Relaxed crystal structures

LaCe2H6 (Immm), relaxed in r2SCAN:
{"group": "Immm", "cell": {"a": 3.975, "b": 11.847, "c": 5.549}, "sites": [["La", "2a", 0, 0, 0], ["Ce", "4g", 0, 0.3321, 0], ["H", "4j", 0.5, 0, 0.257], ["H", "8l", 0, 0.1685, 0.255]]}

Ce2YH6 (I4/mmm), relaxed in r2SCAN:
{"group": "I4/mmm", "cell": {"a": 3.809, "c": 16.537}, "sites": [["Y", "2a", 0, 0, 0], ["Ce", "4e", 0, 0, 0.336], ["H", "4d", 0, 0.5, 0.25], ["H", "8g", 0, 0.5, 0.0758]]}

Sr2CaH6 (Pnma), relaxed in r2SCAN:
{"group": "Pnma", "cell": {"a": 6.19, "b": 11.26, "c": 7.113}, "sites": [["Ca", "4c", 0.2374, 0.25, 0.116], ["Sr", "8d", 0.2398, 0.5848, 0.1086], ["H", "4c", 0.3641, 0.25, 0.4158], ["H", "8d", 0.35, 0.5909, 0.4339], ["H", "4c", 0.9667, 0.25, 0.6655], ["H", "8d", 0.9771, 0.5874, 0.6836]]}

Sr2CaH6 (Pnma), relaxed in r2SCAN:
{"group": "Pnma", "cell": {"a": 6.2, "b": 3.759, "c": 21.347}, "sites": [["Ca", "4c", 0.2308, 0.25, 0.0339], ["Sr", "4c", 0.2293, 0.25, 0.3745], ["Sr", "4c", 0.2559, 0.25, 0.7022], ["H", "4c", 0.3349, 0.25, 0.1357], ["H", "4c", 0.362, 0.25, 0.4806], ["H", "4c", 0.3679, 0.25, 0.8107], ["H", "4c", 0.9582, 0.25, 0.2265], ["H", "4c", 0.9759, 0.25, 0.5543], ["H", "4c", 0.9848, 0.25, 0.8964]]}

Sr2CaH6 (P21/c), relaxed in r2SCAN:
{"group": "P2_1/n", "cell": {"a": 7.134, "b": 6.175, "c": 11.281, "beta": 89.77}, "sites": [["Ca", "4e", 0.106, 0.239, 0.5796], ["Sr", "4e", 0.1086, 0.2417, 0.2522], ["Sr", "4e", 0.1155, 0.2403, 0.9153], ["H", "4e", 0.4161, 0.343, 0.5828], ["H", "4e", 0.434, 0.3507, 0.243], ["H", "4e", 0.4312, 0.3684, 0.9223], ["H", "4e", 0.6808, 0.9679, 0.5845], ["H", "4e", 0.6782, 0.9837, 0.2409], ["H", "4e", 0.6696, 0.9754, 0.9226]]}

Sr2CaH6 (P21/c), relaxed in r2SCAN:
{"group": "P2_1/c", "cell": {"a": 10.34, "b": 6.186, "c": 8.066, "beta": 105.76}, "sites": [["Ca", "4e", 0.0408, 0.2373, 0.1563], ["Sr", "4e", 0.3757, 0.2402, 0.4889], ["Sr", "4e", 0.7202, 0.2389, 0.8272], ["H", "4e", 0.9509, 0.3617, 0.3722], ["H", "4e", 0.2601, 0.3476, 0.6967], ["H", "4e", 0.6091, 0.3526, 0.0366], ["H", "4e", 0.8677, 0.9769, 0.5407], ["H", "4e", 0.1816, 0.9705, 0.8612], ["H", "4e", 0.5225, 0.9743, 0.2049]]}

SrCa2H6 (Pnma), relaxed in r2SCAN:
{"group": "Pnma", "cell": {"a": 6.033, "b": 10.975, "c": 6.936}, "sites": [["Sr", "4c", 0.2404, 0.25, 0.1054], ["Ca", "8d", 0.2387, 0.5816, 0.1135], ["H", "4c", 0.3433, 0.25, 0.4391], ["H", "8d", 0.3607, 0.5762, 0.4221], ["H", "4c", 0.9825, 0.25, 0.6899], ["H", "8d", 0.9697, 0.5779, 0.6706]]}
